Relaxed point defects in Al2SiN2C (Cmc21)

Each is one defect in a periodic cell, named by the atoms that it adds and removes. Nearby atoms may have rearranged, and its site needn't be the most stable one. Unless it was free, the lattice is the bulk crystal's, which may come from another functional.

N in place of one Si atom (Al24C12N25Si11, charge +2, atomic moments summing to 0.7 μB), loosely relaxed in r2SCAN:
72
Lattice="1.546 -8.0352 5.0223 1.546 -8.0352 -5.0223 9.2758 0 5.0223" pbc="T T T"
N 3.075 -8.925 -3.075
N 1.552 -6.197 -3.049
Al 3.085 -7.146 -2.468
C 3.089 -12.41 -0.726
N 4.631 -9.884 -0.628
N 3.082 -7.196 -0.574
N 6.166 -7.161 -0.574
C 1.807 -4.341 -0.58
C 4.366 -4.336 -0.583
N 7.734 -9.873 -0.549
Si 4.63 -11.599 -0.072
Al 3.077 -14.257 0.021
Al 3.079 -8.979 0.027
Al 6.179 -8.953 0.023
Al 1.546 -6.33 0.039
Al 4.617 -6.327 0.037
Al 7.716 -6.244 0.029
Al 9.273 -8.949 0.061
N 3.084 -4.076 0.086
C 3.082 -3.791 1.538
C 4.629 -11.652 1.803
C 6.196 -3.65 1.849
C 7.683 -11.708 1.867
N 3.073 -8.889 1.916
N 6.186 -8.883 1.914
N 1.524 -6.221 1.936
N 4.635 -6.221 1.937
N 6.161 -14.232 1.967
N 9.27 -8.906 1.958
N 7.732 -6.2 1.957
N 4.631 -0.877 1.951
Si 1.487 -4.497 2.435
Si 4.676 -4.495 2.435
Si 3.155 -12.5 2.473
Si 6.104 -12.499 2.471
Si 9.238 -12.515 2.494
Al 4.633 -9.792 2.481
Al 7.711 -9.832 2.519
Al 10.798 -9.841 2.548
Si 7.75 -4.473 2.491
Al 3.084 -1.81 2.454
Al 6.184 -1.8 2.548
Al 7.716 -15.159 2.555
Al 3.077 -7.13 2.564
Al 6.197 -7.124 2.561
Al 9.269 -7.127 2.556
N 4.631 -9.519 4.349
C 4.623 -4.37 4.295
C 9.207 -12.424 4.36
C 7.784 -4.378 4.357
N 10.816 -15.206 4.474
N 7.698 -9.872 4.462
N 10.795 -9.881 4.472
N 9.274 -7.168 4.458
N 3.077 -7.138 4.459
N 6.188 -7.129 4.462
N 9.291 -1.839 4.463
Si 7.678 -11.574 5.039
Si 10.801 -11.612 4.993
Al 4.627 -6.218 5.036
Si 6.187 -3.572 4.992
Si 9.31 -3.538 5.04
Al 9.259 -8.956 5.081
Al 3.041 -8.902 5.086
Al 6.217 -8.894 5.088
Al 7.739 -6.226 5.055
C 10.854 -11.707 6.888
C 9.242 -3.654 6.871
N 9.265 -8.909 6.978
N 7.719 -6.211 6.983
Al 10.821 -9.835 7.544
Al 9.252 -7.14 7.599

N in place of one Si atom (Al24C12N25Si11, charge -2, atomic moments summing to 0.6 μB), loosely relaxed in r2SCAN:
72
Lattice="1.546 -8.0352 5.0223 1.546 -8.0352 -5.0223 9.2758 0 5.0223" pbc="T T T"
N 3.058 -8.898 -3.098
N 1.545 -6.178 -3.046
Al 3.09 -7.128 -2.482
C 3.086 -12.408 -0.658
N 4.628 -9.895 -0.649
N 7.723 -9.855 -0.582
N 3.083 -7.203 -0.601
N 6.155 -7.19 -0.564
C 1.575 -4.324 -0.581
Al 3.063 -14.246 0.044
Si 4.64 -11.603 -0.046
Al 3.106 -8.957 0.019
Al 6.155 -8.957 0.015
Al 4.558 -6.178 0.003
Al 7.679 -6.226 0.017
Al 9.252 -8.928 0.063
Al 1.625 -6.187 0.082
N 2.758 -4.493 0.335
C 2.99 -3.819 1.676
C 4.662 -11.667 1.82
C 7.742 -11.671 1.783
C 6.173 -3.653 1.814
N 6.169 -14.248 1.894
N 3.08 -8.903 1.915
N 6.189 -8.902 1.909
N 4.628 -6.237 1.943
N 4.631 -0.866 1.928
N 9.267 -8.881 1.962
N 1.488 -6.253 2.009
N 7.728 -6.196 1.953
Al 3.063 -1.868 2.343
Si 4.607 -4.492 2.416
Si 6.21 -12.496 2.468
Si 9.26 -12.488 2.487
Al 7.714 -9.831 2.523
Al 10.812 -9.828 2.535
Si 1.494 -4.513 2.519
Si 7.73 -4.453 2.476
Al 6.16 -1.802 2.511
Al 7.692 -15.159 2.564
Si 3.153 -12.459 2.551
Al 4.641 -9.825 2.611
Al 3.073 -7.139 2.573
Al 6.181 -7.136 2.551
Al 9.282 -7.101 2.591
C 6.404 -12.519 4.232
C 4.632 -4.366 4.29
C 7.754 -4.359 4.333
C 9.313 -12.402 4.354
N 4.63 -9.581 4.402
N 6.23 -7.111 4.446
N 10.787 -15.192 4.487
N 10.818 -9.862 4.47
N 7.747 -9.84 4.453
N 9.306 -7.151 4.487
N 3.039 -7.111 4.461
N 9.246 -1.786 4.471
Si 7.732 -11.598 4.963
Si 10.836 -11.595 5.015
Al 3.104 -8.915 5.039
Al 6.162 -8.923 5.034
Al 4.635 -6.236 5.001
Al 7.76 -6.207 5.048
Si 6.192 -3.561 4.954
Si 9.29 -3.527 5.011
Al 9.278 -8.927 5.075
C 10.84 -11.682 6.89
C 9.258 -3.647 6.873
N 9.259 -8.908 6.977
N 7.709 -6.202 6.989
Al 10.823 -9.822 7.563
Al 9.234 -7.143 7.612

C in place of one Al atom (Al23C13N24Si12, charge +1), loosely relaxed in r2SCAN:
72
Lattice="1.546 -8.0352 5.0223 1.546 -8.0352 -5.0223 9.2758 0 5.0223" pbc="T T T"
N 1.55 -6.198 -3.381
N 3.087 -8.9 -3.086
Al 3.092 -7.12 -2.536
C 1.547 -4.42 -0.749
C 4.633 -4.372 -0.678
C 3.095 -12.711 -0.603
N 4.611 -9.915 -0.565
N 7.767 -9.82 -0.561
N 3.092 -7.179 -0.622
N 6.232 -7.175 -0.558
C 3.1 -14.251 0.004
Si 4.657 -11.658 -0.027
Al 6.187 -8.963 0.048
Al 3.095 -8.95 0.045
Al 1.55 -6.252 -0.022
Al 4.644 -6.239 0.004
Al 7.775 -6.204 0.036
Si 3.07 -3.575 -0.047
Al 9.338 -8.916 0.061
C 4.649 -11.676 1.821
C 7.736 -11.681 1.826
C 3.071 -3.666 1.836
C 6.186 -3.644 1.827
N 6.183 -8.902 1.946
N 9.292 -8.908 1.943
N 1.548 -6.219 1.887
N 6.192 -14.23 1.952
N 3.09 -8.871 1.966
N 4.617 -6.21 1.958
N 7.724 -6.205 1.951
N 4.63 -0.87 1.954
Si 3.093 -12.485 2.392
Si 6.19 -12.487 2.48
Si 9.276 -12.505 2.464
Al 10.833 -9.853 2.526
Al 4.635 -9.822 2.53
Al 7.734 -9.829 2.526
Al 9.284 -7.123 2.485
Si 1.547 -4.53 2.47
Si 4.639 -4.458 2.465
Si 7.724 -4.462 2.48
Al 3.083 -1.808 2.519
Al 6.188 -1.787 2.526
Al 7.74 -15.165 2.559
Al 3.048 -7.091 2.568
Al 6.169 -7.127 2.556
C 9.263 -12.424 4.326
C 4.658 -4.364 4.327
C 7.734 -4.391 4.343
N 9.29 -7.182 4.397
N 11.09 -15.046 4.545
N 7.729 -9.855 4.464
N 10.856 -9.926 4.46
N 4.601 -9.834 4.465
N 6.124 -7.167 4.464
N 2.831 -7 4.547
N 9.282 -1.845 4.454
Si 10.807 -11.67 4.994
Si 7.728 -11.598 4.987
Al 7.726 -6.253 5.025
Si 6.205 -3.552 4.986
Si 9.29 -3.596 4.974
Al 9.291 -8.956 5.06
Al 3.037 -8.912 5.08
Al 6.168 -8.945 5.077
Al 4.598 -6.184 5.059
C 10.809 -11.684 6.841
C 9.296 -3.673 6.858
N 9.284 -8.875 6.982
N 7.751 -6.222 6.979
Al 10.823 -9.833 7.547
Al 9.324 -7.097 7.588

Al in place of one N atom (Al25C12N23Si12, charge +2), loosely relaxed in r2SCAN:
72
Lattice="1.546 -8.0352 5.0223 1.546 -8.0352 -5.0223 9.2758 0 5.0223" pbc="T T T"
N 3.137 -8.991 -3.072
Al 3.231 -7.271 -2.436
Si 1.283 -4.169 -2.276
C 4.619 -4.39 -0.657
C 3.076 -12.489 -0.574
N 6.203 -7.19 -0.556
N 4.641 -9.897 -0.548
N 7.725 -9.879 -0.541
N 3.102 -7.187 -0.536
C 1.511 -4.317 -0.495
Si 4.67 -11.604 -0.044
Al 3.085 -8.993 0.038
Al 1.562 -6.229 0.033
Al 4.682 -6.236 0.002
Al 7.74 -6.238 0.027
Si 3.105 -3.558 0.026
Al 6.19 -8.956 0.063
Al 9.253 -8.929 0.071
Al 3.581 -13.596 1.29
C 4.56 -11.823 1.848
C 6.138 -3.653 1.848
C 7.701 -11.673 1.852
C 10.783 -11.677 1.906
N 3.095 -8.974 1.91
N 4.704 -6.21 1.914
C 3.093 -3.69 1.887
N 6.25 -14.275 1.973
N 6.162 -8.928 1.956
N 9.284 -8.836 1.968
N 7.758 -6.173 1.955
N 4.641 -0.882 1.954
N 1.554 -6.249 2.1
Al 3.254 -7.223 2.413
Si 6.196 -12.538 2.519
Si 9.233 -12.494 2.512
Al 4.634 -9.882 2.544
Al 7.73 -9.817 2.544
Al 10.813 -9.812 2.538
Si 4.642 -4.496 2.499
Si 1.527 -4.418 2.488
Si 7.674 -4.429 2.501
Al 3.134 -1.841 2.54
Al 6.174 -1.816 2.542
Al 7.766 -15.191 2.575
Al 6.229 -7.144 2.555
Al 9.318 -7.035 2.587
Al 1.571 -6.43 4.128
N 3.206 -7.271 4.29
N 10.762 -15.245 4.353
C 9.255 -12.43 4.369
N 10.823 -9.878 4.449
N 6.219 -7.188 4.447
C 4.64 -4.42 4.368
C 7.724 -4.366 4.367
N 4.656 -9.894 4.469
N 7.733 -9.876 4.463
N 9.308 -7.147 4.487
N 9.256 -1.802 4.496
Si 7.714 -11.608 5.009
Si 10.76 -11.586 5.032
Al 9.271 -8.955 5.045
Al 4.672 -6.285 5.03
Al 7.723 -6.216 5.024
Si 6.175 -3.575 5.013
Al 3.11 -8.975 5.072
Al 6.2 -8.954 5.072
Si 9.218 -3.523 5.082
C 10.664 -11.518 6.885
N 9.22 -8.889 6.928
N 7.692 -6.171 6.944
Al 9.134 -7.165 7.467
Al 10.755 -9.738 7.578

Al in place of one N atom (Al25C12N23Si12, charge +4), loosely relaxed in r2SCAN:
72
Lattice="1.546 -8.0352 5.0223 1.546 -8.0352 -5.0223 9.2758 0 5.0223" pbc="T T T"
N 1.513 -6.143 -3.107
N 3.08 -8.871 -2.891
Al 3.073 -6.958 -2.553
Al 3.005 -8.829 -0.869
C 3.067 -12.426 -0.688
N 3.073 -7.045 -0.65
C 1.525 -4.358 -0.67
N 7.695 -9.84 -0.541
N 6.146 -7.142 -0.533
N 4.534 -9.846 -0.443
Si 4.643 -11.693 -0.117
Al 3.044 -14.27 -0.007
Al 9.232 -8.891 0.047
Al 1.514 -6.221 0.024
Al 4.618 -6.194 0.008
Al 7.707 -6.213 0.027
Al 6.169 -8.911 0.091
Si 3.038 -3.603 0.058
Al 3.556 -9.942 1.364
C 4.597 -11.615 1.809
C 7.733 -11.646 1.825
C 6.16 -3.631 1.82
N 6.191 -14.2 1.907
N 9.301 -8.84 1.924
N 1.536 -6.233 1.949
N 4.626 -6.223 1.941
C 3.08 -3.696 1.881
N 6.203 -8.932 1.999
N 7.726 -6.169 1.952
N 4.627 -0.835 2.025
Si 6.237 -12.523 2.427
Al 10.731 -9.895 2.436
Si 3.059 -12.496 2.508
Si 9.262 -12.507 2.479
Al 7.85 -9.785 2.51
Si 1.524 -4.495 2.485
Si 4.646 -4.482 2.48
Si 7.704 -4.439 2.466
Al 3.145 -1.844 2.455
Al 7.727 -15.13 2.599
Al 3.082 -7.098 2.58
Al 6.188 -7.123 2.575
Al 9.264 -7.079 2.568
Al 6.149 -1.789 2.562
Al 5.41 -10.251 3.043
C 9.245 -12.4 4.337
C 6.142 -12.308 4.283
C 4.655 -4.377 4.336
C 7.722 -4.346 4.32
N 10.785 -15.18 4.445
N 10.779 -9.862 4.409
N 7.691 -9.828 4.447
N 3.08 -7.181 4.479
N 9.268 -7.15 4.457
N 6.188 -7.147 4.466
N 9.258 -1.8 4.531
N 4.661 -9.849 4.667
Si 10.79 -11.605 4.941
Si 7.725 -11.566 4.985
Al 4.654 -6.234 5.004
Al 7.726 -6.202 5.035
Si 9.253 -3.577 4.998
Si 6.19 -3.539 4.981
Al 3.083 -8.931 5.111
Al 9.262 -8.91 5.077
Al 6.227 -8.852 5.186
C 10.864 -11.598 6.823
C 9.266 -3.686 6.844
N 9.221 -8.877 6.976
N 7.7 -6.187 6.97
Al 9.235 -7.101 7.58
Al 10.608 -9.843 7.687

Al in place of one N atom (Al25C12N23Si12, charge -2), loosely relaxed in r2SCAN:
72
Lattice="1.546 -8.0352 5.0223 1.546 -8.0352 -5.0223 9.2758 0 5.0223" pbc="T T T"
Al 1.556 -6.279 -3.294
N 3.189 -9.023 -3.064
Al 3.335 -7.282 -2.36
Al 1.548 -6.265 -0.81
C 3.098 -12.292 -0.713
C 4.639 -4.392 -0.679
Al 3.099 -14.319 -0.612
N 4.675 -9.855 -0.554
C 1.545 -4.27 -0.619
N 7.719 -9.878 -0.54
N 6.205 -7.161 -0.545
N 3.195 -7.223 -0.443
Si 4.651 -11.59 -0.011
Al 4.678 -6.223 0.045
Al 7.768 -6.24 0.041
Si 3.109 -3.559 -0.007
Al 3.104 -8.988 0.069
Al 6.193 -8.927 0.075
Al 9.258 -8.905 0.072
C 7.723 -11.713 1.838
C 4.712 -11.576 1.839
C 3.13 -3.673 1.835
C 6.173 -3.645 1.846
N 3.086 -8.943 1.938
N 4.65 -6.182 1.937
N 6.31 -14.26 1.97
N 9.175 -9.008 1.961
N 6.181 -8.859 1.974
N 7.609 -6.191 1.969
N 4.673 -0.861 1.975
N 1.546 -6.19 2.291
Al 3.131 -7.148 2.423
Si 6.182 -12.521 2.481
Si 9.279 -12.481 2.492
Si 3.09 -12.273 2.525
Al 7.668 -9.895 2.545
Al 10.82 -9.791 2.527
Si 4.644 -4.476 2.495
Si 7.733 -4.451 2.481
Si 1.548 -4.411 2.472
Al 7.81 -15.155 2.594
Al 4.651 -9.791 2.567
Al 6.127 -7.104 2.601
Al 3.156 -1.861 2.551
Al 6.202 -1.805 2.559
Al 9.035 -7.265 2.652
N 10.69 -15.273 4.292
N 3.229 -7.253 4.285
C 7.737 -4.364 4.344
C 9.281 -12.414 4.36
N 10.812 -9.83 4.448
C 4.639 -4.401 4.359
N 4.669 -9.858 4.488
N 7.712 -9.886 4.476
N 6.184 -7.161 4.485
N 9.264 -1.787 4.495
N 9.172 -7.215 4.566
Si 7.725 -11.619 5.005
Si 10.825 -11.571 4.999
Si 6.182 -3.578 5.004
Si 9.27 -3.534 5.024
Al 9.263 -8.975 5.094
Al 3.109 -8.921 5.088
Al 6.196 -8.93 5.099
Al 4.606 -6.261 5.065
Al 7.703 -6.202 5.067
C 10.758 -11.564 6.854
C 9.261 -3.625 6.867
N 9.257 -8.913 6.959
N 7.729 -6.158 6.958
Al 9.232 -7.132 7.455
Al 10.795 -9.782 7.585

Al in place of one N atom (Al25C12N23Si12, charge -4), loosely relaxed in r2SCAN:
72
Lattice="1.546 -8.0352 5.0223 1.546 -8.0352 -5.0223 9.2758 0 5.0223" pbc="T T T"
N 3.194 -8.953 -3.105
Al 2.959 -7.045 -2.518
Si 2.115 -4.839 -2.324
C 3.082 -12.391 -0.727
C 4.631 -4.387 -0.676
N 4.674 -9.865 -0.567
N 7.708 -9.873 -0.56
N 6.246 -7.154 -0.569
C 1.595 -4.304 -0.587
N 3.196 -7.246 -0.468
Al 1.598 -6.256 -0.133
Si 4.62 -11.628 -0.017
Al 3.108 -8.993 0.036
Al 9.275 -8.933 0.03
Al 4.674 -6.247 0.004
Al 7.859 -6.212 -0.001
Si 3.11 -3.54 0.017
Al 3.102 -14.357 0.071
Al 6.185 -8.917 0.056
Al 9.471 -5.315 1.737
C 7.702 -11.7 1.817
C 4.744 -11.585 1.815
C 5.999 -3.55 1.813
N 6.279 -14.269 1.916
N 9.223 -9.021 1.918
N 3.074 -8.947 1.932
N 6.18 -8.847 1.95
N 1.554 -6.195 1.874
N 4.612 -6.185 1.928
N 7.522 -6.004 1.933
C 3.078 -3.632 1.858
N 4.659 -0.829 1.943
Si 9.257 -12.483 2.423
Si 1.529 -4.464 2.447
Si 6.161 -12.55 2.476
Al 7.691 -9.861 2.519
Al 4.639 -9.82 2.541
Al 10.877 -9.816 2.477
Al 3.079 -7.139 2.461
Si 4.565 -4.464 2.484
Si 7.48 -4.31 2.485
Al 3.134 -1.794 2.542
Al 6.172 -1.75 2.542
Al 7.767 -15.136 2.559
Al 6.167 -7.071 2.556
Al 9.714 -7.391 2.704
N 10.793 -15.308 4.268
C 9.212 -12.408 4.253
N 3.148 -7.217 4.314
C 4.626 -4.406 4.335
C 7.702 -4.344 4.329
N 7.714 -9.869 4.447
N 10.834 -9.859 4.393
N 6.181 -7.162 4.44
N 4.67 -9.844 4.468
N 9.281 -1.812 4.459
N 9.24 -7.26 4.578
Si 10.749 -11.622 4.934
Si 7.701 -11.604 4.973
Al 4.6 -6.258 5.044
Al 7.736 -6.237 4.984
Si 6.15 -3.575 5.005
Si 9.297 -3.552 4.96
Al 9.284 -9.025 5.103
Al 3.104 -8.918 5.071
Al 6.197 -8.917 5.072
C 10.45 -11.505 6.726
C 9.261 -3.649 6.821
N 7.737 -6.178 6.912
N 9.26 -8.908 6.963
Al 9.284 -7.118 7.461
Al 10.804 -9.845 7.556

Al in place of one N atom (Al25C12N23Si12, charge +3, atomic moments summing to 0.5 μB), loosely relaxed in r2SCAN:
72
Lattice="1.546 -8.0352 5.0223 1.546 -8.0352 -5.0223 9.2758 0 5.0223" pbc="T T T"
N 3.113 -8.965 -3.063
Al 3.193 -7.276 -2.365
C 4.623 -4.387 -0.656
C 3.097 -12.484 -0.584
N 4.637 -9.874 -0.554
N 6.181 -7.177 -0.563
N 7.72 -9.883 -0.546
N 3.094 -7.186 -0.497
C 1.526 -4.335 -0.507
Si 4.689 -11.568 -0.07
Al 4.672 -6.23 0.026
Al 7.728 -6.243 0.018
Si 3.118 -3.552 0.032
Al 3.084 -8.991 0.065
Al 6.193 -8.945 0.054
Al 9.25 -8.947 0.06
Al 1.551 -6.241 0.05
Al 3.665 -13.538 1.213
C 4.59 -11.776 1.835
C 7.708 -11.687 1.849
C 6.163 -3.664 1.845
C 10.794 -11.689 1.898
N 3.099 -8.963 1.943
N 6.176 -8.918 1.949
N 4.697 -6.209 1.938
C 3.1 -3.678 1.887
N 6.157 -14.262 1.957
N 9.283 -8.879 1.959
N 7.78 -6.189 1.954
N 4.635 -0.876 1.953
N 1.536 -6.253 2.099
Al 3.237 -7.206 2.447
Si 6.203 -12.519 2.523
Si 9.24 -12.503 2.507
Al 7.725 -9.834 2.541
Al 10.813 -9.832 2.543
Si 4.655 -4.487 2.499
Si 7.696 -4.451 2.505
Si 1.538 -4.416 2.475
Al 3.123 -1.822 2.534
Al 6.166 -1.825 2.541
Al 7.723 -15.183 2.567
Al 4.657 -9.842 2.553
Al 6.233 -7.143 2.554
Al 9.288 -7.118 2.588
Si 2.939 -12.124 2.756
Al 1.5 -6.408 4.093
N 10.733 -15.264 4.341
C 9.266 -12.435 4.366
N 3.142 -7.211 4.364
N 6.21 -7.189 4.445
C 4.644 -4.408 4.365
C 7.73 -4.372 4.365
N 4.645 -9.881 4.476
N 7.73 -9.881 4.46
N 10.832 -9.889 4.46
N 9.304 -7.16 4.482
N 9.259 -1.814 4.489
Si 7.725 -11.61 5.007
Si 10.775 -11.598 5.017
Al 9.271 -8.973 5.043
Al 4.684 -6.272 5.012
Al 7.718 -6.221 5.02
Si 6.182 -3.574 5.01
Al 3.094 -8.961 5.083
Al 6.201 -8.955 5.076
Si 9.222 -3.534 5.073
C 10.733 -11.595 6.881
N 9.232 -8.926 6.924
N 7.665 -6.183 6.938
Al 9.102 -7.198 7.454
Al 10.765 -9.763 7.577

Al in place of one N atom (Al25C12N23Si12, charge +1, atomic moments summing to 0.4 μB), loosely relaxed in r2SCAN:
72
Lattice="1.546 -8.0352 5.0223 1.546 -8.0352 -5.0223 9.2758 0 5.0223" pbc="T T T"
N 3.156 -9.006 -3.061
Al 3.27 -7.318 -2.317
Si 1.259 -4.193 -2.293
Al 3.089 -14.392 -0.733
C 3.057 -12.393 -0.688
C 4.619 -4.398 -0.67
N 6.208 -7.188 -0.557
N 4.649 -9.901 -0.537
N 7.725 -9.878 -0.548
C 1.505 -4.299 -0.505
N 3.148 -7.212 -0.433
Si 4.632 -11.636 -0.056
Al 1.576 -6.225 0.013
Al 4.701 -6.234 0.039
Al 7.752 -6.236 0.02
Si 3.106 -3.556 0.014
Al 3.093 -9.015 0.075
Al 6.188 -8.959 0.06
Al 9.253 -8.913 0.06
Al 3.608 -13.773 1.476
C 4.534 -11.86 1.835
C 7.689 -11.678 1.842
C 6.135 -3.65 1.837
C 10.764 -11.658 1.876
N 3.092 -8.983 1.939
N 4.705 -6.21 1.938
C 3.105 -3.69 1.858
N 6.259 -14.294 1.971
N 6.157 -8.933 1.954
N 9.279 -8.831 1.958
N 7.75 -6.178 1.95
N 4.646 -0.883 1.955
N 1.553 -6.225 2.072
Al 3.212 -7.202 2.42
Si 6.183 -12.555 2.508
Si 9.233 -12.488 2.496
Al 4.628 -9.896 2.545
Al 7.731 -9.817 2.533
Al 10.814 -9.802 2.533
Si 4.638 -4.495 2.497
Si 1.52 -4.399 2.461
Si 7.672 -4.434 2.481
Al 3.143 -1.861 2.546
Al 6.183 -1.81 2.535
Al 7.785 -15.188 2.571
Al 6.227 -7.148 2.56
Al 9.358 -7.011 2.565
N 10.735 -15.251 4.312
N 3.194 -7.26 4.289
C 7.718 -4.362 4.346
C 9.251 -12.425 4.356
N 10.817 -9.856 4.446
C 4.631 -4.422 4.365
N 4.657 -9.888 4.466
N 7.732 -9.873 4.455
N 6.222 -7.189 4.45
N 9.309 -7.14 4.478
N 9.252 -1.792 4.489
Si 7.711 -11.607 4.997
Si 10.772 -11.58 5.001
Al 9.271 -8.942 5.037
Al 4.662 -6.291 5.024
Al 7.731 -6.212 5.014
Si 6.166 -3.576 5.002
Al 3.108 -8.959 5.076
Al 6.2 -8.954 5.073
Si 9.209 -3.513 5.069
C 10.662 -11.517 6.864
N 9.224 -8.88 6.917
N 7.703 -6.165 6.931
Al 9.172 -7.143 7.458
Al 10.751 -9.739 7.577

Al in place of one N atom (Al25C12N23Si12, charge -1, atomic moments summing to 0.5 μB), loosely relaxed in r2SCAN:
72
Lattice="1.546 -8.0352 5.0223 1.546 -8.0352 -5.0223 9.2758 0 5.0223" pbc="T T T"
Al 1.561 -6.212 -3.323
N 3.172 -9.026 -3.071
Al 3.297 -7.335 -2.326
C 3.097 -12.295 -0.723
Al 1.551 -6.242 -0.669
C 4.637 -4.388 -0.68
Al 3.095 -14.313 -0.643
N 4.67 -9.851 -0.556
N 6.198 -7.16 -0.55
C 1.546 -4.257 -0.607
N 7.72 -9.879 -0.543
N 3.183 -7.215 -0.443
Si 4.649 -11.588 -0.021
Al 4.683 -6.216 0.047
Al 7.763 -6.241 0.026
Si 3.116 -3.547 -0.002
Al 3.102 -8.994 0.079
Al 6.195 -8.929 0.068
Al 9.257 -8.913 0.059
C 7.718 -11.721 1.835
C 4.707 -11.58 1.837
C 3.132 -3.675 1.835
C 6.178 -3.653 1.844
N 3.091 -8.94 1.942
N 4.672 -6.186 1.938
N 6.225 -14.273 1.972
N 9.195 -9.011 1.953
N 6.194 -8.86 1.968
N 7.693 -6.201 1.97
N 4.663 -0.862 1.97
N 1.545 -6.195 2.255
Al 3.143 -7.147 2.43
Si 6.174 -12.515 2.484
Si 9.272 -12.488 2.494
Si 3.088 -12.228 2.549
Al 7.673 -9.9 2.541
Al 10.82 -9.82 2.528
Si 4.649 -4.476 2.496
Si 1.548 -4.411 2.461
Si 7.74 -4.446 2.483
Al 3.153 -1.863 2.547
Al 7.775 -15.157 2.585
Al 4.661 -9.785 2.563
Al 6.163 -7.103 2.591
Al 6.196 -1.807 2.555
Al 9.073 -7.316 2.68
N 10.702 -15.266 4.303
N 3.214 -7.243 4.298
C 7.739 -4.363 4.343
C 9.28 -12.415 4.359
N 10.813 -9.831 4.449
C 4.639 -4.399 4.359
N 4.67 -9.853 4.482
N 7.717 -9.882 4.472
N 6.19 -7.159 4.479
N 9.263 -1.789 4.489
N 9.189 -7.205 4.561
Si 7.726 -11.618 5.004
Si 10.825 -11.574 4.991
Al 4.61 -6.261 5.05
Si 6.181 -3.579 5
Si 9.262 -3.527 5.028
Al 9.265 -8.981 5.1
Al 3.107 -8.927 5.076
Al 6.198 -8.93 5.095
Al 7.699 -6.196 5.067
C 10.76 -11.566 6.852
C 9.254 -3.638 6.865
N 9.253 -8.911 6.959
N 7.706 -6.168 6.958
Al 9.219 -7.134 7.46
Al 10.793 -9.776 7.583

Al in place of one N atom (Al25C12N23Si12, charge -3, atomic moments summing to 0.3 μB), loosely relaxed in r2SCAN:
72
Lattice="1.546 -8.0352 5.0223 1.546 -8.0352 -5.0223 9.2758 0 5.0223" pbc="T T T"
N 3.167 -8.924 -3.102
Al 2.971 -7.046 -2.46
Si 2.106 -4.815 -2.301
C 3.083 -12.375 -0.737
C 4.631 -4.39 -0.684
N 4.663 -9.863 -0.565
N 7.707 -9.873 -0.563
N 6.223 -7.161 -0.578
C 1.601 -4.315 -0.569
N 3.185 -7.235 -0.459
Al 1.587 -6.26 -0.09
Al 3.062 -14.333 -0.032
Si 4.623 -11.616 -0.023
Al 3.106 -8.985 0.048
Al 9.267 -8.936 0.028
Al 4.668 -6.243 0.014
Al 7.806 -6.223 -0.038
Si 3.118 -3.537 0.02
Al 6.182 -8.924 0.052
Al 9.51 -5.334 1.719
C 7.711 -11.7 1.812
C 4.737 -11.592 1.818
C 6.019 -3.573 1.81
N 6.261 -14.27 1.908
N 9.226 -9.02 1.917
N 3.079 -8.935 1.946
N 6.186 -8.853 1.945
N 1.555 -6.195 1.895
N 4.631 -6.186 1.941
N 7.601 -6.041 1.9
C 3.083 -3.625 1.859
N 4.654 -0.835 1.939
Si 9.26 -12.488 2.423
Si 1.531 -4.455 2.441
Al 7.752 -15.143 2.549
Si 6.179 -12.545 2.463
Al 7.695 -9.864 2.517
Al 4.643 -9.818 2.54
Al 10.869 -9.824 2.475
Al 3.086 -7.133 2.482
Al 6.198 -7.077 2.543
Si 4.573 -4.459 2.486
Si 7.515 -4.319 2.469
Al 3.118 -1.783 2.539
Al 6.167 -1.762 2.54
Al 9.679 -7.408 2.746
N 10.774 -15.296 4.272
C 9.222 -12.41 4.256
C 4.625 -4.401 4.337
C 7.705 -4.352 4.317
N 7.715 -9.874 4.448
N 10.831 -9.846 4.394
N 3.121 -7.194 4.355
N 6.184 -7.162 4.429
N 4.667 -9.842 4.468
N 9.281 -1.813 4.459
N 9.234 -7.258 4.603
Si 10.753 -11.594 4.921
Si 7.703 -11.608 4.968
Al 4.615 -6.254 5.034
Al 7.729 -6.234 4.994
Si 6.155 -3.574 4.998
Si 9.294 -3.556 4.957
Al 9.277 -9.031 5.117
Al 3.104 -8.921 5.069
Al 6.199 -8.92 5.068
C 10.479 -11.516 6.713
C 9.262 -3.652 6.818
N 7.728 -6.182 6.916
N 9.261 -8.918 6.974
Al 9.273 -7.125 7.455
Al 10.809 -9.849 7.556
